Relaxed surfaces of CdF2 (Fm-3m)

Miller indices refer to the conventional cell with roughly a = 5.4 Å. A slab's termination, or an adsorbate's site, needn't be the most stable one. Unless it was free, the lattice is the bulk crystal's, which may come from another functional.

A (111) slab (5 Cd and 10 F atoms), relaxed in r2SCAN:
15
Lattice="3.8103 0 0 -1.9051 3.2998 0 0 0 28.3798" pbc="T T F"
F 1.905 1.1 7.184
Cd 0 0 7.968
F 0 2.2 8.743
F 0 0 10.3
Cd 0 2.2 11.079
F 1.905 1.1 11.857
F 0 2.2 13.412
Cd 1.905 1.1 14.19
F 0 0 14.968
F 1.905 1.1 16.523
Cd 0 0 17.301
F 0 2.2 18.079
F 0 0 19.636
Cd 0 2.2 20.412
F 1.905 1.1 21.196

A (110) slab (16 Cd and 32 F atoms), relaxed in r2SCAN:
48
Lattice="3.8103 0 0 0 10.7771 0 0 0 29.6211" pbc="T T F"
F 1.905 4.072 7.249
F 1.905 6.705 7.249
Cd 0 5.389 7.446
F 0 1.468 8.975
F 0 9.309 8.975
Cd 1.905 2.707 9.128
Cd 1.905 8.07 9.128
F 0 4.062 9.228
F 0 6.715 9.228
Cd 0 0 10.801
F 1.905 1.33 10.933
F 1.905 9.448 10.933
F 1.905 4.04 11.073
Cd 0 5.389 11.144
F 1.905 6.737 11.073
F 0 1.337 12.816
F 0 9.44 12.816
Cd 1.905 2.664 12.908
Cd 1.905 8.113 12.908
F 0 4.027 12.989
F 0 6.75 12.989
Cd 0 0 14.723
F 1.905 1.344 14.767
F 1.905 9.433 14.767
F 1.905 4.045 14.854
Cd 0 5.389 14.898
F 1.905 6.732 14.854
F 0 1.361 16.632
F 0 9.416 16.632
Cd 1.905 2.724 16.713
Cd 1.905 8.053 16.713
F 0 4.052 16.805
F 0 6.726 16.805
Cd 0 0 18.477
F 1.905 1.348 18.548
F 1.905 9.429 18.548
F 1.905 4.059 18.688
F 1.905 6.718 18.688
Cd 0 5.389 18.82
F 0 1.326 20.393
F 0 9.451 20.393
Cd 1.905 2.682 20.493
Cd 1.905 8.095 20.493
F 0 3.92 20.646
F 0 6.857 20.646
Cd 0 0 22.175
F 1.905 1.317 22.372
F 1.905 9.46 22.372

A (331) slab (10 Cd and 20 F atoms), relaxed in r2SCAN:
30
Lattice="3.8103 0 0 1.9051 8.3043 0 0 0 26.124" pbc="T T F"
F 1.905 1.499 7.197
Cd 3.81 0.174 7.642
F 3.81 7.245 7.694
F 3.81 4.32 8.385
Cd 1.905 3.117 8.786
F 3.81 1.792 9.157
F 1.905 7.421 9.642
Cd 3.81 6.113 9.836
F 1.905 4.845 10.264
F 1.905 2.211 10.954
Cd 3.81 0.869 11.254
F 3.81 7.854 11.469
F 3.81 5.25 12.102
Cd 1.905 3.967 12.467
F 3.81 2.645 12.776
F 1.905 8.282 13.348
Cd 3.81 6.959 13.657
F 1.905 5.677 14.022
F 1.905 3.073 14.655
Cd 3.81 1.753 14.87
F 1.905 0.412 15.17
F 3.81 6.082 15.86
Cd 1.905 4.814 16.288
F 3.81 3.506 16.482
F 3.81 0.831 16.967
Cd 3.81 7.81 17.338
F 1.905 6.607 17.74
F 1.905 3.681 18.43
Cd 3.81 2.449 18.482
F 1.905 1.123 18.927
